Relaxed structures from a DFT study of interstitial O near the interface of Si4O5N2 on Si(001)

They can include metastable forms and reference structures, such as a clean host or a free molecule. Learned potentials proposed many of the starting structures, and made any amorphous part.

A periodic cell (H6N22O55Si154), relaxed in r2SCAN:
237
Lattice="11.5491 0 0 0 11.5491 0 -0.5436 -0.5228 28.8671" pbc="T T T"
O 10.912 7.312 0.159
O 0.395 11.387 0.283
O 3.299 11.373 0.292
Si 10.3 11.445 0.483
Si 2.196 3.582 0.646
Si 9.296 3.865 0.559
O 5.15 6.05 0.585
Si 4.573 7.561 0.64
Si 4.94 11.285 0.596
Si 5.197 3.306 0.814
Si 9.467 7.473 0.997
Si 2.273 7.615 1
Si 1.847 11.388 1.098
Si 9.559 1.814 1.8
O 5.552 8.108 1.822
Si 9.551 9.611 1.94
Si 5.471 5.258 2.026
Si 1.792 5.553 2.009
Si 5.486 1.48 2.12
Si 1.838 1.855 2.224
Si 9.375 5.54 2.218
Si 5.529 9.706 2.25
Si 1.823 9.459 2.354
Si 7.579 1.756 3.248
Si 11.352 1.89 3.398
Si 7.386 5.635 3.406
Si 11.402 5.59 3.413
Si 7.604 9.704 3.352
Si 3.648 5.587 3.495
Si 11.342 9.498 3.487
Si 3.701 1.756 3.617
Si 3.697 9.61 3.711
Si 7.495 3.679 4.728
Si 7.466 7.667 4.654
Si 11.362 -0.066 4.771
Si 7.577 -0.03 4.8
Si 11.377 3.734 4.845
Si 11.351 7.543 4.779
Si 3.713 7.558 4.838
Si 3.698 3.712 4.909
Si 3.646 -0.068 5.036
Si 1.75 7.603 6.131
Si 9.371 7.625 6.057
Si 1.673 -0.068 6.237
Si 5.658 -0.105 6.211
Si 9.47 -0.051 6.174
Si 1.74 3.716 6.227
Si 5.643 3.688 6.212
Si 9.418 3.747 6.152
Si 5.638 7.571 6.178
Si 9.376 5.739 7.436
Si 1.778 5.702 7.506
Si 1.714 9.522 7.517
Si 5.616 9.497 7.543
Si 9.432 9.535 7.487
Si 1.727 1.815 7.615
Si 5.627 1.778 7.59
Si 9.451 1.836 7.573
Si 5.655 5.631 7.561
Si 11.341 5.983 8.714
Si 3.682 1.754 8.921
Si 7.535 1.76 8.945
Si 3.688 5.638 8.914
Si 7.56 5.634 8.945
Si 3.648 9.504 8.864
Si 7.537 9.498 8.902
Si 11.353 9.6 8.87
Si 11.365 1.745 8.957
O 11.195 4.837 9.846
Si 3.663 7.599 10.246
Si -0.168 7.752 10.231
Si 3.659 -0.169 10.287
Si 7.523 -0.162 10.323
Si -0.176 -0.141 10.334
Si 3.674 3.667 10.268
Si 7.544 3.669 10.287
Si 7.536 7.585 10.271
Si -0.193 3.393 10.558
Si 5.601 3.678 11.624
Si 1.739 7.538 11.628
Si 5.587 7.65 11.604
Si 9.477 7.571 11.601
Si 1.77 -0.202 11.701
Si 5.564 -0.171 11.668
Si 9.446 -0.193 11.7
Si 1.823 3.548 11.733
Si 9.369 3.498 11.754
Si 9.496 5.564 12.824
Si 5.539 5.684 12.846
Si 1.74 5.553 12.949
Si 5.557 1.743 13.027
Si 1.776 1.671 13.143
Si 1.806 9.421 13.081
Si 9.449 9.441 13.075
Si 5.616 9.506 13.113
Si 9.391 1.65 13.166
Si 7.527 5.748 14.032
Si -0.216 5.407 14.255
Si 3.685 5.653 14.299
Si -0.152 9.385 14.402
Si -0.187 1.659 14.483
Si 7.433 1.667 14.451
Si 3.698 1.765 14.49
Si 3.715 9.431 14.532
Si 7.556 9.593 14.52
Si 7.326 3.834 15.291
Si -0.127 7.332 15.535
Si 7.529 7.516 15.591
Si -0.179 -0.287 15.837
Si -0.268 3.585 15.849
Si 3.608 3.79 15.751
Si 3.754 -0.15 15.854
Si 3.732 7.445 15.875
Si 7.607 -0.07 16.098
Si 9.061 3.834 16.759
Si 5.62 4.426 16.803
Si 9.484 7.061 16.784
Si 1.683 6.857 16.938
Si 1.755 0.135 17.045
H 1.736 1.635 17.045
Si 5.778 6.776 16.951
Si 1.699 4.349 17.074
Si 5.584 -0.097 17.355
N 9.278 5.405 17.42
Si 9.681 -0.074 17.493
O 8.296 2.735 17.79
O 1.374 7.825 18.239
O 6.029 3.922 18.349
O 5.363 10.064 18.262
N 9.768 7.61 18.427
O 10.242 1.095 18.535
N 5.649 1.307 18.452
O 6.278 6.953 18.511
O 9.47 10.21 18.488
Si 6.894 2.572 18.617
O 1.977 3.685 18.559
Si 9.691 5.981 18.956
Si 1.842 -0.082 19.38
Si 9.379 8.908 19.44
O 11.121 5.411 19.466
N 3.556 -0.134 19.647
O 3.406 8.635 19.606
Si 4.419 9.905 19.598
Si 1.795 8.348 19.704
Si 4.537 1.291 19.812
Si 7.125 7.038 19.894
Si 10.861 1.302 20.04
N 1.04 1.462 19.963
Si 1.917 3.013 20.038
N 7.788 8.64 20.027
O 7.396 2.305 20.124
N 8.473 5.9 20.13
N 1.173 9.964 20.068
N 3.481 2.504 20.577
O 1.341 7.073 20.688
O 7.547 -0.319 20.805
Si 0.432 5.673 20.824
O 10.361 9.002 20.785
O 10.589 -0.025 20.914
O 10.14 2.488 20.889
H 6.129 6.806 20.94
O 5.404 9.677 20.859
O 1.315 4.268 20.982
Si 7.014 9.726 21.083
Si 7.045 1.167 21.248
Si -0.115 10.177 21.193
N 5.364 1.142 21.367
Si 9.002 5.628 21.737
N 10.737 5.851 22.033
H 2.896 0.517 22.107
Si 3.874 1.607 22.087
O 8.611 4.138 22.231
Si 9.252 2.659 22.261
O 8.005 1.628 22.464
O 8.091 6.681 22.565
O 7.338 9.268 22.616
O 0.533 10.379 22.677
Si 7.233 7.813 23.323
O 5.642 7.436 23.363
O 10.189 2.452 23.551
O 3.934 2.065 23.651
H 1.241 4.722 23.742
Si 10.953 6.164 23.718
O 10.795 7.752 24.061
Si 1.007 10.9 24.166
H 7.075 4.384 24.339
N 0.859 5.471 24.305
O 3.225 8.104 24.328
O 2.516 -0.061 24.376
O 9.645 5.538 24.467
O 0.062 0.568 24.636
Si 4.705 7.527 24.68
Si 3.578 1.053 24.918
Si 10.491 1.684 24.936
N 7.836 7.753 24.925
N 0.874 9.492 25.123
N 7.106 4.961 25.168
Si 8.382 6.091 25.323
Si 10.9 8.764 25.332
O 4.921 0.292 25.406
O 4.597 6.044 25.368
O 9.787 9.929 25.417
Si 2.195 8.514 25.537
O 9.206 0.94 25.584
N 5.378 8.638 25.809
O 10.998 2.805 25.972
Si 1.347 5.563 25.959
Si 7.059 8.846 26.029
N 7.273 10.569 26.01
O 3.029 1.959 26.141
Si 5.728 5.161 26.162
O 1.81 7.09 26.21
Si 8.9 11.034 26.226
O 2.474 4.481 26.383
Si 5.936 -0.06 26.639
O 2.957 9.398 26.644
O 10.873 7.927 26.711
N 5.093 3.688 26.784
N 8.866 6.165 26.948
Si 3.401 3.303 27.009
N 0.004 5.273 27.006
Si 4.453 9.123 27.159
O 6.494 1.318 27.29
Si -0.395 3.633 27.343
O 6.289 6.053 27.41
Si 10.456 6.525 27.422
O 7.45 8.4 27.548
O 9.226 11.036 27.818
Si 6.08 2.772 27.916
Si 7.621 6.814 27.945
N 5.098 10.563 27.862
O 0.724 2.848 28.192
O 4.376 7.908 28.204
O 9.891 3.615 28.318
O 7.432 3.47 28.464
H 1.207 7.333 28.513
N 3.19 3.012 28.724

A periodic cell (H6N22O55Si154), relaxed in r2SCAN:
237
Lattice="11.5491 0 0 0 11.5491 0 -0.5436 -0.5228 28.8671" pbc="T T T"
O 10.934 7.294 0.161
O 3.339 11.332 0.293
O 0.424 11.354 0.281
Si 10.33 11.418 0.49
Si 2.22 3.559 0.646
Si 9.32 3.843 0.565
O 5.176 6.027 0.585
Si 4.599 7.538 0.645
Si 4.978 11.257 0.609
Si 5.22 3.283 0.819
Si 9.491 7.451 1.003
Si 2.299 7.589 1.001
Si 1.883 11.355 1.089
Si 9.589 1.788 1.805
O 5.58 8.077 1.83
Si 5.497 5.236 2.028
Si 1.824 5.527 2.009
Si 9.583 9.583 1.957
Si 5.517 1.454 2.123
Si 1.874 1.817 2.212
Si 9.404 5.516 2.224
Si 5.566 9.671 2.27
Si 1.86 9.436 2.352
Si 7.609 1.718 3.259
Si 11.396 1.84 3.389
Si 7.413 5.604 3.409
Si 11.438 5.557 3.409
Si 7.642 9.656 3.383
Si 3.678 5.561 3.498
Si 11.388 9.475 3.489
Si 3.729 1.718 3.616
Si 3.723 9.575 3.722
Si 7.529 3.649 4.725
Si 7.528 7.61 4.692
Si 7.596 -0.067 4.82
Si 11.448 3.684 4.818
Si 11.427 7.518 4.765
Si 11.373 11.448 4.791
Si 3.745 3.679 4.898
Si 3.744 7.523 4.855
Si 3.656 11.449 5.045
Si 9.484 3.667 6.097
Si 9.477 7.563 6.063
Si 9.477 -0.108 6.211
Si 1.8 3.674 6.224
Si 5.678 3.666 6.219
Si 1.788 7.542 6.172
Si 5.674 7.563 6.186
Si 5.666 11.426 6.221
Si 1.682 -0.114 6.252
Si 9.774 5.631 7.351
Si 1.894 5.628 7.55
Si 5.657 5.627 7.548
Si 1.717 9.474 7.534
Si 9.444 9.459 7.518
Si 1.734 1.781 7.613
Si 5.625 1.764 7.599
Si 9.455 1.808 7.58
Si 5.617 9.485 7.557
O 8.754 5.656 8.612
Si 3.679 1.753 8.932
Si 0.005 5.631 8.875
Si 3.757 5.634 8.944
Si 3.647 9.497 8.88
Si 7.521 9.472 8.927
Si 11.361 9.482 8.902
Si 7.521 1.773 8.96
Si 11.368 1.781 8.958
Si 7.253 5.633 9.226
Si 11.354 7.57 10.247
Si -0.184 -0.162 10.312
Si 3.65 -0.168 10.297
Si 7.513 -0.161 10.324
Si 3.656 3.671 10.283
Si 11.353 3.712 10.269
Si 3.63 7.605 10.276
Si 7.389 3.621 10.398
Si 7.393 7.645 10.407
Si 1.729 3.66 11.642
Si 9.4 3.662 11.604
Si 9.424 7.594 11.614
Si 1.748 -0.171 11.696
Si 5.549 -0.159 11.684
Si 9.444 -0.154 11.685
Si 5.498 3.646 11.738
Si 1.705 7.561 11.662
Si 5.48 7.71 11.72
Si 9.451 5.617 12.849
Si 5.49 5.7 12.894
Si 9.424 1.771 13.049
Si 1.727 5.588 12.973
Si 5.509 1.725 13.088
Si 1.719 1.755 13.071
Si 1.777 9.464 13.093
Si 9.429 9.487 13.07
Si 5.561 9.562 13.185
Si 7.488 5.777 14.057
Si -0.243 5.44 14.257
Si 3.651 5.675 14.347
Si -0.213 1.709 14.449
Si 7.464 1.726 14.396
Si -0.181 9.42 14.408
Si 3.622 1.796 14.486
Si 7.54 9.626 14.531
Si 3.66 9.477 14.58
Si 7.305 3.86 15.301
Si -0.148 7.364 15.539
Si 7.506 7.55 15.608
Si -0.217 -0.238 15.82
Si -0.288 3.614 15.844
Si 3.579 3.805 15.777
Si 3.681 -0.099 15.874
Si 3.702 7.478 15.907
Si 7.603 -0.013 16.074
Si 9.046 3.859 16.76
Si 5.598 4.443 16.817
Si 9.466 7.084 16.789
Si 5.756 6.798 16.967
Si 1.653 6.881 16.953
Si 1.696 0.18 17.064
H 1.664 1.677 17.077
Si 1.671 4.372 17.088
Si 5.558 -0.043 17.33
N 9.272 5.427 17.424
Si 9.658 -0.041 17.496
O 8.286 2.759 17.794
O 5.352 10.108 18.231
O 1.336 7.85 18.251
N 5.636 1.342 18.447
O 6.024 3.953 18.364
N 9.759 7.631 18.429
O 10.229 1.115 18.548
O 6.267 6.967 18.524
O 9.458 10.232 18.481
Si 6.885 2.599 18.623
O 1.949 3.704 18.57
Si 9.691 6.002 18.958
Si 1.825 -0.059 19.391
Si 9.371 8.931 19.439
O 11.125 5.438 19.467
N 3.544 -0.109 19.632
O 3.398 8.662 19.574
Si 4.412 9.934 19.57
Si 1.789 8.371 19.707
Si 4.525 1.315 19.808
Si 7.125 7.051 19.901
N 1.029 1.482 19.983
Si 1.906 3.032 20.05
N 7.783 8.656 20.028
Si 10.851 1.318 20.053
O 7.39 2.319 20.127
N 8.475 5.913 20.135
N 1.171 9.985 20.084
N 3.472 2.523 20.583
O 1.348 7.094 20.695
O 7.543 -0.306 20.814
Si 0.436 5.695 20.827
O 10.354 9.02 20.783
O 5.396 9.697 20.832
O 10.582 -0.011 20.927
O 10.128 2.502 20.901
O 1.314 4.289 20.994
H 6.134 6.818 20.953
Si 7.002 9.739 21.082
Si -0.122 10.191 21.203
Si 7.036 1.18 21.25
N 5.355 1.153 21.361
Si 9.009 5.639 21.741
N 10.742 5.863 22.036
H 2.884 0.532 22.105
Si 3.869 1.616 22.088
O 8.613 4.154 22.244
Si 9.242 2.67 22.274
O 7.989 1.646 22.471
O 8.104 6.697 22.567
O 7.316 9.275 22.616
O 0.525 10.379 22.689
Si 7.237 7.819 23.327
O 5.651 7.423 23.37
O 10.18 2.446 23.562
O 3.945 2.058 23.656
H 1.256 4.719 23.736
Si 10.967 6.161 23.721
O 10.814 7.748 24.07
Si 1.016 10.897 24.173
H 7.087 4.388 24.336
N 0.872 5.463 24.305
O 3.24 8.097 24.335
O 2.528 -0.068 24.377
O 9.658 5.536 24.467
O 0.074 0.569 24.642
Si 4.718 7.516 24.689
Si 3.592 1.042 24.921
Si 10.499 1.679 24.944
N 7.849 7.753 24.926
N 0.891 9.489 25.132
N 7.121 4.958 25.169
Si 8.396 6.09 25.323
Si 10.919 8.758 25.341
O 4.933 0.278 25.412
O 4.61 6.033 25.379
O 9.805 9.923 25.422
Si 2.211 8.508 25.543
O 9.221 0.932 25.603
N 5.393 8.626 25.817
O 11.011 2.801 25.975
Si 1.365 5.552 25.96
Si 7.074 8.837 26.037
N 7.291 10.558 26.015
O 3.045 1.949 26.144
Si 5.746 5.151 26.167
O 1.825 7.08 26.211
Si 8.917 11.022 26.236
O 2.492 4.471 26.388
Si 5.953 -0.073 26.643
O 10.892 7.921 26.719
O 2.975 9.385 26.654
N 5.114 3.676 26.789
N 8.884 6.16 26.948
Si 3.42 3.291 27.011
N 0.023 5.263 27.007
Si 4.471 9.109 27.167
O 6.512 1.305 27.29
Si -0.376 3.625 27.348
O 6.309 6.04 27.417
Si 10.475 6.516 27.424
O 7.467 8.389 27.555
O 9.245 11.012 27.828
Si 6.1 2.757 27.92
N 5.126 10.545 27.869
Si 7.641 6.802 27.951
O 0.745 2.836 28.192
O 4.398 7.896 28.215
O 9.913 3.604 28.325
O 7.455 3.45 28.471
H 1.234 7.309 28.514
N 3.213 2.991 28.726

A periodic cell (H6N22O55Si154, charge +1, net moment 1 μB), relaxed in r2SCAN:
237
Lattice="11.5491 0 0 0 11.5491 0 -0.5436 -0.5228 28.8671" pbc="T T T"
O 10.907 7.272 0.158
O 0.39 11.314 0.302
O 3.3 11.284 0.323
Si 10.294 11.391 0.482
Si 2.195 3.531 0.64
Si 9.292 3.822 0.556
O 5.147 5.99 0.582
Si 4.574 7.504 0.633
Si 4.945 11.225 0.603
Si 5.196 3.258 0.807
Si 9.461 7.42 0.99
Si 2.273 7.554 0.998
Si 1.842 11.316 1.109
Si 9.554 1.759 1.796
O 5.562 8.041 1.815
Si 5.47 5.209 2.028
Si 1.792 5.495 2.021
Si 9.542 9.549 1.952
Si 5.487 1.422 2.106
Si 1.836 1.796 2.224
Si 9.371 5.49 2.223
Si 5.535 9.626 2.275
Si 1.815 9.38 2.373
Si 7.572 1.671 3.234
Si 11.349 1.815 3.39
Si 11.398 5.52 3.415
Si 7.385 5.571 3.411
Si 7.61 9.616 3.382
Si 3.647 5.523 3.498
Si 11.331 9.424 3.498
Si 3.708 1.678 3.602
Si 3.688 9.525 3.724
Si 7.465 3.591 4.695
Si 7.495 7.578 4.703
Si 11.371 3.655 4.837
Si 11.355 7.462 4.8
Si 7.576 11.446 4.807
Si 11.361 11.407 4.778
Si 3.713 3.634 4.889
Si 3.698 7.476 4.874
Si 3.648 11.404 5.037
Si 9.378 3.603 6.093
Si 9.409 7.486 6.125
Si 1.759 3.606 6.184
Si 5.641 3.655 6.216
Si 1.73 7.498 6.177
Si 5.64 7.538 6.185
Si 1.674 11.386 6.237
Si 5.658 11.407 6.217
Si 9.466 11.386 6.179
Si 9.377 5.518 7.438
Si 1.779 5.546 7.505
Si 1.716 9.435 7.541
Si 9.44 9.432 7.513
Si 1.731 1.727 7.598
Si 5.623 1.75 7.591
Si 9.443 1.732 7.554
Si 5.65 5.619 7.565
Si 5.618 9.467 7.552
Si 11.342 5.277 8.714
Si 3.678 1.745 8.919
Si 7.535 1.749 8.939
Si 11.361 1.656 8.927
Si 3.685 5.63 8.917
Si 7.559 5.628 8.945
Si 3.653 9.494 8.876
Si 7.536 9.488 8.913
Si 11.356 9.512 8.899
O 11.216 6.422 9.851
Si -0.168 3.524 10.247
Si 3.661 -0.167 10.29
Si 7.525 -0.158 10.324
Si 3.684 3.675 10.255
Si 7.525 3.681 10.265
Si 3.65 7.605 10.264
Si 7.551 7.594 10.29
Si -0.173 11.357 10.337
Si -0.187 7.885 10.53
Si 1.761 3.686 11.612
Si 5.601 3.698 11.623
Si 9.454 3.684 11.586
Si 5.587 7.67 11.607
Si 1.771 -0.138 11.705
Si 5.567 -0.148 11.67
Si 9.448 -0.113 11.698
Si 1.798 7.679 11.753
Si 9.397 7.761 11.759
Si 5.538 5.707 12.846
Si 9.501 5.669 12.814
Si 1.742 5.629 12.945
Si 5.566 1.779 13.018
Si 1.751 1.801 13.06
Si 9.447 1.816 13.051
Si 5.614 9.542 13.122
Si 1.839 9.549 13.164
Si 9.403 9.607 13.18
Si 7.53 5.797 14.031
Si -0.216 5.475 14.251
Si 3.686 5.697 14.304
Si -0.183 1.744 14.444
Si 3.677 1.843 14.444
Si 7.485 1.755 14.388
Si -0.154 9.472 14.438
Si 3.738 9.51 14.58
Si 7.516 9.685 14.582
Si 7.328 3.889 15.286
Si -0.122 7.397 15.533
Si 7.527 7.573 15.586
Si -0.18 -0.188 15.835
Si 3.747 -0.051 15.848
Si -0.26 3.648 15.835
Si 3.613 3.838 15.751
Si 3.736 7.497 15.879
Si 7.609 0.04 16.092
Si 9.065 3.885 16.757
Si 5.626 4.472 16.808
Si 9.485 7.112 16.779
Si 1.684 6.908 16.939
Si 1.752 0.218 17.048
Si 5.783 6.822 16.951
H 1.738 1.716 17.056
Si 1.706 4.399 17.078
Si 5.579 0.008 17.346
N 9.289 5.456 17.408
Si 9.678 -0.004 17.499
O 8.302 2.793 17.792
O 1.366 7.876 18.233
O 5.368 10.149 18.227
O 6.048 3.991 18.356
N 9.766 7.661 18.415
N 5.646 1.388 18.457
O 6.287 7.002 18.505
O 9.466 10.261 18.469
O 10.238 1.15 18.551
Si 6.903 2.635 18.631
O 1.986 3.731 18.558
Si 9.701 6.031 18.948
Si 1.845 -0.027 19.382
Si 9.379 8.96 19.429
O 11.136 5.469 19.451
N 3.561 -0.076 19.631
O 3.413 8.694 19.562
Si 4.427 9.966 19.568
Si 1.805 8.4 19.695
Si 4.537 1.35 19.818
Si 7.134 7.079 19.89
N 1.045 1.512 19.966
Si 1.923 3.063 20.043
N 7.793 8.683 20.023
Si 10.868 1.347 20.055
O 7.408 2.342 20.131
N 8.482 5.936 20.119
N 1.183 10.015 20.062
N 3.482 2.552 20.593
O 1.352 7.126 20.681
O 7.552 -0.285 20.82
Si 0.442 5.724 20.816
O 10.367 9.044 20.765
O 5.407 9.721 20.829
O 10.602 0.015 20.923
O 10.146 2.527 20.905
H 6.136 6.843 20.933
O 1.323 4.32 20.977
Si 7.011 9.76 21.084
Si -0.109 10.211 21.188
Si 7.046 1.202 21.254
N 5.366 1.182 21.367
Si 9.01 5.655 21.727
N 10.744 5.878 22.024
H 2.892 0.546 22.1
Si 3.875 1.633 22.095
O 8.616 4.17 22.23
Si 9.251 2.689 22.273
O 7.999 1.664 22.474
O 8.098 6.707 22.553
O 7.313 9.281 22.617
O 0.531 10.373 22.678
Si 7.226 7.821 23.318
O 5.64 7.424 23.359
O 10.181 2.458 23.565
O 3.943 2.057 23.669
H 1.253 4.719 23.727
Si 10.957 6.156 23.714
O 10.799 7.739 24.072
Si 1.002 10.889 24.167
H 7.069 4.376 24.32
N 0.857 5.45 24.303
O 3.221 8.082 24.329
O 2.512 -0.074 24.369
O 9.645 5.527 24.454
O 0.052 0.555 24.635
Si 4.701 7.501 24.675
Si 3.575 1.031 24.92
Si 10.48 1.668 24.938
N 7.832 7.74 24.921
N 0.873 9.481 25.129
N 7.106 4.94 25.158
Si 8.38 6.076 25.308
Si 10.902 8.75 25.341
O 4.909 0.26 25.421
O 4.594 6.015 25.36
O 9.784 9.911 25.419
Si 2.19 8.494 25.535
O 9.198 0.92 25.59
N 5.374 8.604 25.814
O 10.988 2.781 25.982
Si 1.345 5.541 25.956
Si 7.055 8.818 26.033
N 7.268 10.54 26.019
O 3.02 1.932 26.145
Si 5.727 5.133 26.151
O 1.803 7.069 26.211
Si 8.895 11.01 26.225
O 2.473 4.461 26.395
Si 5.929 -0.096 26.645
O 10.871 7.912 26.722
O 2.953 9.369 26.65
N 5.092 3.659 26.782
N 8.863 6.142 26.937
Si 3.398 3.275 27.003
N 0.002 5.25 27.005
Si 4.447 9.082 27.159
O 6.489 1.28 27.3
Si -0.399 3.613 27.345
O 6.283 6.017 27.409
Si 10.452 6.503 27.416
O 7.443 8.367 27.555
O 9.227 11 27.821
Si 6.077 2.739 27.908
Si 7.616 6.778 27.936
N 5.097 10.517 27.872
O 0.718 2.818 28.194
O 4.365 7.868 28.209
O 9.895 3.595 28.334
O 7.43 3.431 28.465
H 1.202 7.278 28.515
N 3.189 2.968 28.725

A periodic cell (H6N22O55Si154, charge -2), relaxed in r2SCAN:
237
Lattice="11.5491 0 0 0 11.5491 0 -0.5436 -0.5228 28.8671" pbc="T T T"
O 10.911 7.296 0.159
O 0.396 11.35 0.276
O 3.294 11.321 0.263
Si 10.302 11.415 0.497
Si 9.298 3.838 0.572
O 5.143 6.019 0.582
Si 4.566 7.53 0.64
Si 4.928 11.25 0.613
Si 2.199 3.558 0.659
Si 5.196 3.282 0.832
Si 9.47 7.448 1.014
Si 2.272 7.582 1.014
Si 1.853 11.349 1.093
Si 9.557 1.78 1.806
O 5.566 8.085 1.797
Si 5.465 5.238 2.038
Si 1.796 5.52 2.027
Si 9.549 9.585 1.96
Si 5.467 1.443 2.122
Si 1.852 1.813 2.216
Si 9.375 5.51 2.228
Si 5.517 9.669 2.274
Si 1.831 9.431 2.361
Si 7.56 1.703 3.241
Si 11.371 1.84 3.389
Si 7.381 5.602 3.411
Si 11.405 5.551 3.425
Si 7.594 9.662 3.37
Si 3.649 5.556 3.522
Si 11.357 9.461 3.494
Si 3.694 1.735 3.642
Si 3.688 9.544 3.747
Si 7.452 3.62 4.7
Si 7.458 7.628 4.676
Si 7.576 -0.07 4.818
Si 11.408 3.674 4.831
Si 11.381 7.512 4.789
Si 11.364 11.442 4.782
Si 3.694 7.499 4.912
Si 3.694 3.692 4.951
Si 3.639 11.441 5.04
Si 9.404 3.635 6.04
Si 9.397 7.56 6.031
Si 1.722 7.48 6.228
Si 5.646 7.502 6.224
Si 5.649 11.424 6.222
Si 9.474 11.43 6.199
Si 1.733 3.729 6.277
Si 5.648 3.72 6.252
Si 1.671 11.432 6.254
Si 9.399 5.599 7.261
Si 9.438 9.45 7.506
Si 1.705 9.463 7.527
Si 5.614 9.47 7.543
Si 1.72 1.788 7.604
Si 5.623 1.775 7.583
Si 9.45 1.801 7.559
Si 1.597 5.625 7.711
Si 5.785 5.623 7.691
Si 3.677 1.762 8.919
Si 7.528 1.757 8.942
Si 3.689 5.635 8.861
Si 3.645 9.489 8.869
Si 7.526 9.492 8.914
Si 11.361 9.488 8.906
Si 11.366 1.78 8.959
Si 7.879 5.637 9.068
Si 10.999 5.644 9.058
O 9.449 5.721 9.868
Si 3.682 3.701 10.247
Si 3.657 7.578 10.242
Si -0.188 -0.158 10.301
Si 3.658 -0.166 10.276
Si 7.532 -0.157 10.31
Si -0.155 3.669 10.312
Si 7.504 3.652 10.288
Si -0.138 7.63 10.304
Si 7.496 7.622 10.308
Si 1.783 3.649 11.634
Si 9.437 3.616 11.63
Si 5.585 3.681 11.623
Si 9.461 7.631 11.629
Si 5.559 7.685 11.614
Si 1.758 -0.168 11.681
Si 5.566 -0.153 11.657
Si 9.454 -0.156 11.697
Si 1.769 7.583 11.663
Si 9.482 5.617 12.825
Si 5.541 5.703 12.837
Si 5.556 1.763 13.021
Si 1.752 5.59 12.953
Si 1.75 1.754 13.066
Si 9.441 1.757 13.074
Si 1.812 9.475 13.092
Si 5.606 9.538 13.122
Si 9.447 9.495 13.092
Si 7.523 5.774 14.037
Si -0.221 5.444 14.244
Si 3.695 5.675 14.3
Si -0.183 1.703 14.449
Si 7.475 1.719 14.391
Si 3.673 1.807 14.449
Si -0.15 9.434 14.408
Si 3.713 9.477 14.544
Si 7.555 9.637 14.523
Si 7.323 3.859 15.288
Si -0.121 7.37 15.526
Si 7.524 7.553 15.588
Si 3.611 3.812 15.749
Si -0.175 -0.234 15.828
Si 3.739 -0.094 15.841
Si -0.262 3.616 15.833
Si 3.733 7.476 15.87
Si 7.614 -0.014 16.071
Si 9.067 3.863 16.745
Si 5.621 4.447 16.805
Si 9.486 7.091 16.766
Si 5.778 6.8 16.944
Si 1.685 6.882 16.926
Si 1.751 0.187 17.042
H 1.74 1.684 17.083
Si 1.7 4.375 17.064
Si 5.585 -0.041 17.326
N 9.285 5.435 17.413
Si 9.679 -0.036 17.479
O 8.308 2.775 17.803
O 1.375 7.841 18.242
O 5.367 10.115 18.244
O 6.035 3.959 18.364
N 9.771 7.638 18.42
O 10.239 1.121 18.547
N 5.653 1.346 18.454
O 6.274 6.978 18.515
O 9.474 10.246 18.485
Si 6.902 2.609 18.616
O 1.981 3.721 18.565
Si 9.699 6.01 18.941
Si 1.844 -0.052 19.366
Si 9.384 8.938 19.425
O 11.127 5.442 19.466
N 3.558 -0.103 19.647
O 3.413 8.669 19.594
Si 4.426 9.942 19.575
Si 1.803 8.374 19.695
Si 4.541 1.322 19.805
Si 7.133 7.061 19.883
Si 10.867 1.325 20.041
N 1.044 1.491 19.971
Si 1.921 3.042 20.035
N 7.796 8.664 20.023
O 7.403 2.325 20.127
N 8.483 5.923 20.124
N 1.181 9.99 20.065
N 3.482 2.53 20.585
O 1.35 7.103 20.694
O 7.555 -0.302 20.821
Si 0.441 5.701 20.82
O 10.364 9.028 20.776
O 5.409 9.703 20.841
O 10.601 0 20.926
O 10.146 2.506 20.901
H 6.148 6.831 20.941
O 1.322 4.296 20.988
Si 7.015 9.742 21.078
Si 7.045 1.187 21.245
Si -0.108 10.196 21.185
N 5.366 1.162 21.365
Si 9.01 5.644 21.727
N 10.743 5.865 22.032
H 2.895 0.529 22.102
Si 3.875 1.617 22.083
O 8.618 4.157 22.23
Si 9.252 2.674 22.265
O 7.999 1.65 22.468
O 8.1 6.692 22.562
O 7.323 9.271 22.614
O 0.535 10.376 22.677
Si 7.231 7.814 23.321
O 5.643 7.424 23.363
O 10.179 2.455 23.563
O 3.941 2.058 23.655
H 1.24 4.715 23.736
Si 10.955 6.159 23.719
O 10.8 7.746 24.066
Si 1.006 10.895 24.165
H 7.076 4.383 24.332
N 0.858 5.459 24.305
O 3.227 8.085 24.324
O 2.514 -0.063 24.372
O 9.644 5.535 24.463
O 0.056 0.563 24.631
Si 4.708 7.509 24.683
Si 3.581 1.045 24.921
Si 10.485 1.677 24.943
N 7.836 7.749 24.922
N 0.877 9.486 25.121
N 7.109 4.952 25.166
Si 8.382 6.086 25.324
Si 10.903 8.757 25.338
O 4.916 0.273 25.413
O 4.602 6.024 25.365
O 9.789 9.921 25.417
Si 2.197 8.502 25.532
O 9.204 0.925 25.588
N 5.377 8.619 25.811
O 10.996 2.793 25.979
Si 1.347 5.548 25.963
Si 7.056 8.832 26.035
N 7.271 10.554 26.013
O 3.027 1.953 26.137
Si 5.732 5.141 26.168
O 1.807 7.078 26.201
Si 8.898 11.018 26.237
O 2.478 4.47 26.383
O 2.963 9.388 26.63
Si 5.929 -0.083 26.652
O 10.877 7.916 26.713
N 5.097 3.671 26.788
N 8.868 6.159 26.945
Si 3.402 3.29 27.021
N 0.002 5.26 27.002
Si 4.45 9.098 27.166
O 6.484 1.298 27.293
Si -0.394 3.62 27.355
O 6.295 6.037 27.409
Si 10.457 6.514 27.428
O 7.45 8.382 27.55
O 9.228 11.011 27.822
Si 6.077 2.752 27.934
N 5.101 10.531 27.869
Si 7.626 6.796 27.959
O 0.733 2.837 28.189
O 4.353 7.865 28.184
O 9.891 3.601 28.322
O 7.44 3.443 28.457
H 1.212 7.295 28.522
N 3.193 2.991 28.726
